Relaxed structures: amorphous Sb12Te49Se39

A learned potential made each cell by melting and quenching, and DFT then relaxed it at 0 K.

A cell of the glass, with its volume free (12 Sb, 39 Se and 49 Te atoms), relaxed in r2SCAN+rVV10:
100
Lattice="14.9056 0 0 0 14.9056 0 0 0 14.9056" pbc="T T T"
Te 2.608 7.39 0.016
Te 13.632 7.588 0.018
Se 13.964 4.944 0.077
Te 10.959 10.985 0.15
Se 13.841 10.671 0.317
Te 2.583 4.281 0.529
Se 10.714 5.033 0.494
Te 1.428 13.617 0.732
Se 11.336 13.47 0.8
Te 1.645 10.891 0.973
Se 6.244 11.251 0.995
Te 5.237 7.498 1.535
Se 11.229 3.016 1.565
Te 8.723 0.658 2.113
Se 10.101 9.732 2.142
Te 2.963 1.919 2.34
Te 0.198 4.426 2.303
Te 5.913 1.604 2.394
Se 1.898 7.919 2.587
Se 8.183 4.924 2.808
Te 14.286 7.508 2.838
Sb 4.486 10.646 2.87
Te 12.523 13.523 3.019
Te 4.206 5.337 3.204
Se 13.915 10.089 3.287
Se 8.357 13.215 3.262
Te 7.639 7.81 3.488
Se 4.015 13.147 3.571
Sb 10.647 3.866 3.989
Te 13.043 2.181 4.448
Se 2.505 3.308 4.386
Sb 6.718 3.481 4.509
Se 11.328 7.359 4.522
Sb 11.596 9.951 4.496
Te 6.803 10.334 4.517
Sb 1.67 12.63 4.76
Se 8.968 2.098 5.01
Te 10.175 13.298 5.019
Te 3.965 7.082 5.438
Se 2.135 10.165 5.501
Se 0.476 6.6 5.799
Te 7.183 6.486 6.023
Se 13.534 12.887 6.066
Se 5.36 1.255 6.181
Sb 5.014 13.428 6.726
Sb 12.534 6.924 6.877
Se 9.25 5.289 7.02
Se 13.355 9.386 7.044
Se 2.399 13.824 6.98
Te 13.269 2.625 7.109
Te 1.102 4.582 7.118
Se 8.458 12.611 7.112
Te 9.014 10.038 7.272
Te 3.995 5.4 7.57
Sb 7.121 1.01 8.022
Se 4.685 10.663 7.985
Te 11.143 0.484 8.053
Sb 2.033 10.706 8.128
Te 13.98 14.02 8.24
Sb 11.701 10.992 8.38
Te 10.155 7.152 8.586
Se 1.88 8.206 8.919
Te 2.659 1.977 9.074
Se 5.646 14.117 9.173
Te 10.596 2.87 9.447
Se 6.603 3.166 9.408
Te 6.571 7.397 9.367
Te 14.07 5.376 9.487
Se 13.989 12.043 9.783
Te 9.807 13.536 9.865
Te 7.871 9.855 10.408
Se 11.091 9.576 10.523
Se 13.903 1.311 10.603
Te 3.417 4.168 10.629
Te 4.926 10.819 10.577
Te 1.371 0.48 11.03
Te 8.402 2.315 11.081
Se 2.366 11.246 11.235
Sb 1.659 8.714 11.445
Te 0.946 5.054 11.628
Te 13.293 8.735 11.624
Se 12.75 6.179 11.701
Te 6.35 6.187 11.763
Te 9.097 5.39 12.172
Te 11.285 13.916 12.233
Se 3.866 7.739 12.448
Se 5.23 13.342 12.545
Sb 13.101 2.766 12.65
Te 4.567 2.117 12.915
Se 14.026 11.34 12.97
Se 10.831 1.375 13.111
Te 7.736 9.246 13.147
Se 9.824 7.776 13.173
Te 14.516 14.03 13.561
Te 4.721 11.162 13.841
Se 5.099 4.143 14.329
Se 14.487 1.736 14.488
Te 8.004 14.532 14.541
Te 5.243 14.887 14.752
Te 8.208 4.601 14.897

A cell of the glass, with its volume free (12 Sb, 39 Se and 49 Te atoms), relaxed in r2SCAN+rVV10:
100
Lattice="14.9854 0 0 0 14.9854 0 0 0 14.9854" pbc="T T T"
Te 10.539 9.465 0.018
Te 1.327 14.371 0.104
Te 13.123 12.994 0.252
Te 9.549 5.747 0.417
Se 12.771 8.357 0.526
Te 4.689 3.425 0.619
Te 0.182 1.845 0.743
Te 6.261 5.772 0.934
Te 7.093 1.534 1.129
Sb 3.668 10.262 1.156
Te 1.347 5.053 1.74
Se 14.133 11.182 1.977
Te 5.028 14.273 2.018
Te 9.201 14.739 2.024
Se 12.341 3.363 2.569
Te 6.806 9.078 2.849
Te 10.633 11.175 2.804
Te 7.88 11.681 2.81
Se 3.372 12.286 2.771
Se 4.187 3.204 3.109
Se 10.115 4.258 3.234
Te 2.337 7.087 3.269
Sb 0.279 13.148 3.279
Te 0.892 1.889 3.414
Se 7.249 5.2 3.402
Sb 13.621 6.092 3.415
Se 12.889 14.401 3.615
Sb 6.704 2.711 3.792
Se 0.147 8.205 4.126
Te 11.244 7.198 4.629
Sb 13.416 2.373 4.841
Te 11.247 12.843 5.011
Se 5.62 14.933 4.996
Te 9.773 0.799 5.296
Se 14.413 4.775 5.556
Te 6.545 8.453 5.555
Te 12.378 9.557 5.63
Te 9.912 3.579 5.712
Se 0.57 12.065 5.658
Te 4.628 11.327 5.876
Te 3.448 13.851 5.891
Se 8.908 9.075 6.257
Te 8.585 11.628 6.534
Te 3.607 2.596 6.581
Se 0.479 1.034 6.849
Se 5.801 3.914 6.783
Sb 13.959 13.839 6.81
Te 7.656 14.907 6.83
Se 2.1 6.115 6.915
Te 14.379 8.43 7.36
Sb 12.599 6.12 7.689
Se 3.817 7.469 7.796
Se 8.613 5.571 7.977
Se 2.296 4.132 8.152
Se 12.253 2.492 8.401
Te 4.78 11.154 8.673
Sb 6.531 2.42 8.813
Se 8.984 3.383 8.816
Se 14.798 12.689 8.996
Te 11.467 14.766 9.047
Se 8.868 11.863 9.084
Sb 14.676 2.282 9.288
Te 3.08 14.89 9.323
Se 11.313 7.881 9.399
Te 11.418 11.866 9.418
Se 14.291 5.299 9.55
Te 5.596 13.626 9.565
Se 7.308 8.401 9.696
Se 14.294 9.051 9.936
Se 1.505 9.915 9.941
Te 3.104 7.928 10.195
Sb 9.172 6.688 10.289
Te 13.92 14.614 10.516
Sb 11.971 4.356 10.737
Se 5.787 4.003 10.761
Te 2.473 2.363 11.54
Te 7.529 10.04 11.646
Te 2.002 14.348 11.795
Te 8.427 1.141 11.86
Te 13.541 2.551 12.239
Se 9.487 3.594 12.241
Te 5.702 1.918 12.256
Se 12.072 6.664 12.347
Te 11.112 10.794 12.435
Se 2.616 4.722 12.58
Te 0.348 5.942 12.673
Sb 4.158 10.829 12.731
Te 5.492 6.667 12.919
Se 7.438 13.649 12.963
Se 13.464 11.582 13.125
Te 11.426 0.379 13.367
Te 7.914 7.999 13.549
Se 3.621 8.339 13.504
Se 2.012 11.102 14.243
Te 9.442 13.414 14.462
Te 10.438 2.96 14.551
Se 3.816 0.088 14.835
Te 12.274 5.872 14.771
Se 5.672 11.268 14.777
Se 0.893 6.959 14.944

A cell of the glass, with its volume free (12 Sb, 39 Se and 49 Te atoms), relaxed in r2SCAN+rVV10:
100
Lattice="14.9719 0 0 0 14.9719 0 0 0 14.9719" pbc="T T T"
Se 5.643 6.402 0.005
Te 9.301 10.911 0.064
Sb 10.71 2.963 0.313
Se 1.876 5.373 0.928
Se 0.9 9.256 0.976
Sb 4.673 8.546 1.173
Sb 13.607 4.863 1.405
Sb 8.509 7.284 1.602
Sb 13.373 8.825 1.613
Se 8.412 13.789 1.605
Te 5.967 14.487 1.556
Se 12.316 0.468 1.719
Te 2.321 2.879 1.788
Se 7.358 3.142 1.947
Te 4.354 12.23 2.181
Se 6.887 9.244 2.338
Se 11.297 4.234 2.508
Sb 5.38 4.619 2.843
Se 10.314 8.603 2.967
Se 3.425 7.48 3.31
Te 1.716 10.157 3.366
Te 11.928 11.988 3.448
Te 9.818 0.036 3.588
Se 13.849 7.051 3.551
Se 0.268 12.357 3.594
Te 13.78 0.614 3.745
Sb 7.109 1.597 4.088
Se 14.801 3.403 4.119
Te 9.386 11.327 4.377
Se 6.911 6.042 4.467
Sb 11.441 6.92 4.614
Se 4.763 2.852 4.723
Te 5.497 11.847 4.734
Sb 5.072 8.059 5.257
Te 13.515 10.586 5.338
Te 2.427 13.984 5.336
Te 11.871 1.009 5.617
Se 8.928 13.537 5.601
Se 8.541 3.027 5.751
Te 13.303 4.103 5.978
Te 1.373 6.788 6.118
Te 5.286 14.267 6.08
Te 3.212 10.405 6.19
Se 1.143 0.92 6.3
Se 11.874 8.781 6.367
Sb 6.393 4.227 6.615
Se 3.759 6.446 6.922
Te 8.214 9.743 7.137
Se 1.069 9.081 7.243
Se 12.699 12.2 7.208
Se 5.974 1.796 7.978
Se 8.225 5.924 8.021
Te 0.141 4.547 8.153
Te 0.112 12.415 8.448
Te 6.626 7.885 8.466
Se 9.105 0.263 8.647
Te 0.188 0.124 8.675
Te 3.589 2.357 8.666
Te 10.856 3.699 8.692
Te 11.655 14.886 8.917
Te 12.188 6.071 9.022
Se 10.03 10.049 9.014
Se 2.943 12.279 9.421
Te 6.897 12.572 9.366
Te 13.803 8.993 9.503
Se 1.903 6.179 10.24
Se 5.391 10.538 10.197
Te 10.232 7.83 10.308
Se 14.757 3.139 10.423
Sb 1.416 8.762 10.563
Se 5.791 14.564 10.609
Sb 8.313 1.769 10.736
Te 5.083 5.765 10.746
Te 7.78 4.948 10.792
Te 9.256 12.123 11.043
Se 10.651 2.927 11.155
Te 4.06 3.221 11.198
Se 6.73 9.23 11.619
Te 12.112 14.803 11.658
Te 2.889 12.999 11.799
Te 0.073 5.3 11.879
Te 12.24 11.913 11.983
Te 12.766 8.483 12.067
Se 0.334 12.273 12.361
Te 9.007 14.539 12.728
Te 1.59 1.354 12.852
Se 0.346 8.242 12.898
Te 6.168 14.295 13.138
Te 3.384 10.585 13.317
Te 7.449 3.69 13.372
Te 6.056 10.479 13.774
Te 3.353 5.751 13.909
Se 13.008 3.425 14.156
Se 9.495 5.014 14.158
Se 9.264 8.444 14.315
Te 14.607 0.492 14.654
Te 3.665 1.752 14.723
Te 11.916 11.7 14.797
Se 12.751 6.902 14.942
Te 0.386 12.744 14.882

A cell of the glass, with its volume free (12 Sb, 39 Se and 49 Te atoms), relaxed in r2SCAN+rVV10:
100
Lattice="14.9754 0 0 0 14.9754 0 0 0 14.9754" pbc="T T T"
Te 9.127 6.386 0.256
Se 11.593 3.497 0.4
Sb 7.939 10.878 0.559
Te 4.924 7.112 0.653
Se 5.781 12.198 0.8
Te 7.058 0.129 0.946
Se 3.79 1.639 0.933
Se 14.433 1.64 0.893
Se 2.695 10.794 1.025
Te 8.129 2.678 1.26
Se 11.175 5.463 1.606
Te 0.549 14.49 1.685
Sb 5.087 3.761 1.915
Se 3.131 5.66 1.893
Se 11.183 9.404 1.887
Te 9.386 13.885 1.885
Se 14.562 6.981 2.039
Te 12.168 1.813 2.371
Se 7.614 9.275 2.721
Sb 13.66 9.307 2.71
Te 5.079 9.312 2.851
Te 2.837 0.485 3.052
Te 7.165 5.883 3.443
Te 0.938 3.33 3.548
Te 9.481 2.584 3.815
Te 13.78 5.138 3.801
Se 13.778 12.434 4.05
Te 8.467 12.508 4.091
Se 4.836 2.647 4.347
Sb 2.32 11.876 4.352
Te 13.754 0.261 4.799
Se 4.784 11.131 4.92
Sb 4.898 6.993 5.014
Te 6.993 3.827 5.382
Te 9.993 8.413 5.361
Te 12.723 8.778 5.434
Se 1.236 9.82 5.547
Te 2.365 4.484 5.719
Te 5.117 14.125 5.741
Te 7.929 14.935 5.759
Te 12.093 11.943 5.876
Te 10.108 5.422 5.989
Te 13.367 2.833 6.098
Te 0.34 6.306 6.336
Se 6.869 8.383 6.251
Se 2.35 13.63 6.253
Se 11.817 14.502 6.365
Te 10.684 2.6 6.748
Te 3.307 9.021 6.879
Se 5.389 5.145 7.107
Te 8.195 11.158 7.207
Te 4.493 1.062 7.663
Te 7.114 1.708 7.946
Se 2.1 7.12 8.134
Sb 7.326 6.721 8.226
Se 11.164 6.148 8.268
Se 9.585 13.051 8.302
Te 13.505 11.255 8.367
Te 9.985 8.491 8.571
Te 5.792 11.679 8.555
Se 14.971 0.049 8.83
Te 2.406 11.771 8.946
Se 5.425 7.726 9.686
Te 14.664 5.308 9.798
Se 13.842 7.748 9.807
Te 13.108 13.512 9.802
Se 12.228 1.972 10.151
Te 1.995 14.237 10.191
Te 9.956 3.235 10.33
Te 10.386 11.777 10.397
Se 6.849 4.049 10.55
Se 3.222 5.144 10.846
Se 2.456 9.879 10.751
Te 6.591 10.507 10.929
Se 8.908 1.026 11.077
Se 4.99 1.117 11.215
Se 9.45 8.083 11.184
Te 0.179 9.055 11.622
Sb 11.295 6.355 11.7
Sb 5.464 6.014 11.797
Te 8.269 12.529 12.036
Te 4.813 13.742 12.182
Te 14.119 4.43 12.415
Te 12.79 1.348 12.545
Sb 6.909 2.315 12.519
Sb 2.648 3.435 12.741
Se 0.845 12.748 13.037
Se 9.529 4.992 13.163
Te 10.632 14.644 13.332
Se 12.602 11.237 13.446
Se 12.619 7.546 13.639
Se 3.446 7.937 13.704
Se 4.919 3.901 13.899
Sb 4.386 10.552 13.933
Se 6.703 9.144 14.012
Te 2.705 14.12 14.057
Te 1.062 5.2 14.306
Sb 10.892 9.329 14.26
Te 0.457 10.749 14.79
Se 12.091 13.071 14.826

A cell of the glass, with its volume free (12 Sb, 39 Se and 49 Te atoms), relaxed in r2SCAN+rVV10:
100
Lattice="14.8538 0 0 0 14.8538 0 0 0 14.8538" pbc="T T T"
Se 2.149 2.173 0.19
Te 1.244 8.108 0.233
Sb 12.868 3.421 0.251
Te 7.104 8.419 0.389
Te 10.895 8.991 0.364
Te 8.655 1.608 0.645
Se 2.142 11.654 0.836
Se 10.177 11.378 0.975
Te 0.544 13.686 0.973
Se 13.112 0.881 1.149
Te 12.995 12.114 1.163
Te 8.393 5.873 1.381
Te 3.035 6.624 1.833
Se 14.764 4.051 1.946
Se 5.584 1.615 2.114
Te 10.033 3.579 2.285
Te 3.938 12.613 2.32
Te 5.303 7.97 2.917
Se 7 12.792 3.324
Sb 3.339 1.358 3.355
Se 10.594 14.253 3.358
Te 8.811 10.661 3.523
Te 13.219 5.297 3.628
Se 10.492 8.401 3.752
Sb 8.182 0.232 3.908
Se 3.456 3.887 4.119
Te 1.427 8.475 4.111
Se 12.828 11.63 4.211
Te 6.143 3.856 4.298
Se 3.807 10.95 4.312
Se 0.02 1.512 4.58
Se 9.123 3.245 4.643
Sb 12.703 9.098 4.904
Te 0.768 13.944 5.075
Se 4.685 0.27 5.34
Sb 12.343 1.587 5.336
Te 0.344 6.139 5.3
Te 8.524 7.04 5.474
Te 4.06 7.363 5.526
Sb 10.701 12.71 5.454
Te 1.702 10.935 5.82
Se 7.599 10.135 5.87
Sb 6.409 12.473 6.126
Te 6.208 5.675 6.504
Se 8.302 14.317 6.454
Te 10.351 5.217 6.62
Se 12.348 14.302 6.848
Te 2.769 14.392 6.904
Te 3.572 3.584 7.138
Se 12.057 9.316 7.352
Se 12.287 3.061 7.501
Se 0.945 3.353 7.509
Te 4.043 9.875 8.107
Te 9.598 10.613 8.14
Te 1.63 7.704 8.318
Sb 10.414 1.224 8.53
Se 14.354 11.386 8.648
Te 10.618 6.943 8.94
Se 14.298 6.493 9.055
Se 6.325 9.319 9.104
Te 7.204 11.923 9.195
Se 8.54 3.002 9.308
Te 0.4 13.615 9.41
Se 5.277 0.454 9.464
Se 4.473 3.857 9.554
Te 0.619 4.251 9.832
Te 4.278 6.397 9.916
Se 8.934 14.103 10.094
Se 3.029 11.042 10.193
Se 11.123 11.459 10.155
Te 0.708 9.816 10.498
Se 1.481 1.56 10.585
Sb 7.433 1.199 10.815
Te 12.191 1.533 10.811
Te 11.285 4.985 10.807
Te 6.896 6.621 11.03
Se 12.685 8.794 11.392
Sb 3.923 1.424 11.457
Te 13.329 13.925 11.513
Sb 13.501 6.381 12.048
Te 9.5 11.504 12.122
Te 6.86 4.297 12.526
Se 0.481 11.512 12.461
Se 3.075 14.012 12.621
Te 9.449 8.784 12.738
Se 1.936 7.423 12.75
Te 5.03 10.872 12.829
Se 14.253 3.275 12.955
Sb 0.798 0.7 13.152
Se 10.286 1.612 13.406
Te 2.356 4.374 13.59
Te 4.873 8.139 13.558
Te 13.322 10.109 13.709
Te 9.715 5.409 13.787
Te 6.966 14.01 13.808
Te 11.587 14.365 14.416
Te 4.949 4.988 14.548
Se 12.16 6.314 14.471
Se 6.839 11.544 14.577
Te 4.577 0.333 14.754

A cell of the glass, with its volume free (12 Sb, 39 Se and 49 Te atoms), relaxed in r2SCAN+rVV10:
100
Lattice="14.9373 0 0 0 14.9373 0 0 0 14.9373" pbc="T T T"
Te 2.679 5.285 0.067
Te 7.102 3.224 0.246
Se 12.005 6.397 0.346
Se 1.895 9.406 0.649
Te 11.715 10.261 0.588
Te 12.346 14.534 0.613
Sb 3.348 11.862 0.7
Se 4.359 14.604 0.947
Sb 12.24 3.894 1.017
Sb 6.912 10.445 1.062
Te 8.374 13.184 1.144
Te 6.433 7.463 1.447
Se 9.37 4.831 1.716
Te 3.233 7.506 1.676
Te 13.442 12.177 1.722
Te 5.078 3.443 2.157
Te 1.935 2.038 2.259
Te 9.18 7.622 2.38
Se 4.943 11.103 2.633
Se 13.652 8.09 2.656
Se 10.044 11.703 2.721
Te 11.912 0.791 3.126
Te 0.268 6.027 3.055
Se 1.788 12.52 3.091
Te 9.056 1.241 3.221
Sb 5.706 14.189 3.222
Se 14.871 0.84 3.439
Se 13.256 4.443 3.481
Se 8.589 10.078 3.63
Se 5.865 1.816 3.975
Te 8.99 4.093 4.13
Se 2.255 3.612 4.246
Te 14.711 9.849 4.202
Te 2.991 14.345 4.3
Se 8.88 6.826 4.76
Te 6.006 7.932 4.858
Se 3.607 9.032 4.877
Se 12.635 10.749 5.373
Sb 14.839 2.73 5.48
Te 9.136 0.686 6.025
Te 2.276 7.146 5.986
Sb 14.372 13.864 6.04
Te 11.759 2.356 6.099
Te 12.265 6.477 6.094
Se 6.65 14.519 6.164
Se 5.117 4.633 6.477
Te 6.796 11.881 6.667
Te 9.589 11.942 6.786
Te 3.554 13.213 6.907
Te 1.197 11.799 7.005
Se 6.737 8.957 7.118
Se 0.576 0.903 7.321
Sb 9.522 9.136 7.292
Te 4.053 2.431 7.425
Se 8.973 4.298 7.505
Se 0.443 4.673 7.603
Te 13.918 7.688 7.963
Te 12.526 10.11 7.994
Se 12.665 13.57 7.983
Se 3.512 7.355 8.237
Te 6.701 5.33 8.399
Te 10.834 5.874 8.401
Sb 12.478 1.133 8.572
Se 3.14 9.573 8.943
Se 9.967 0.331 9.059
Sb 2.378 4.197 9.194
Te 6.227 2.256 9.347
Se 8.528 9.326 9.699
Te 7.253 12.68 9.751
Te 5.336 14.562 10.106
Te 1.814 13.346 10.161
Te 9.238 2.394 10.4
Te 0.964 9.522 10.371
Se 1.128 2.657 10.864
Se 8.549 5.549 10.926
Te 5.514 8.425 10.886
Se 14.341 12.715 10.949
Te 11.253 11.476 11.053
Sb 10.592 8.718 11.201
Se 13.484 6.085 11.677
Se 1.719 7.479 11.682
Se 8.403 13.826 12.067
Sb 13.209 3.577 12.244
Te 3.27 2.409 12.433
Te 4.077 5.16 12.588
Te 7.29 6.889 12.596
Te 2.79 14.209 12.63
Te 10.039 1.442 12.905
Te 3.641 8.856 12.878
Se 6.1 1.757 13.315
Se 9.032 8.725 13.331
Se 10.781 3.875 13.378
Se 13.071 9.278 13.426
Te 14.611 12.204 13.45
Te 9.939 12.246 13.463
Se 5.438 11.055 13.922
Sb 14.226 6.964 14.042
Te 6.241 14.175 13.96
Te 0.4 14.839 13.98
Se 14.468 3.469 14.515
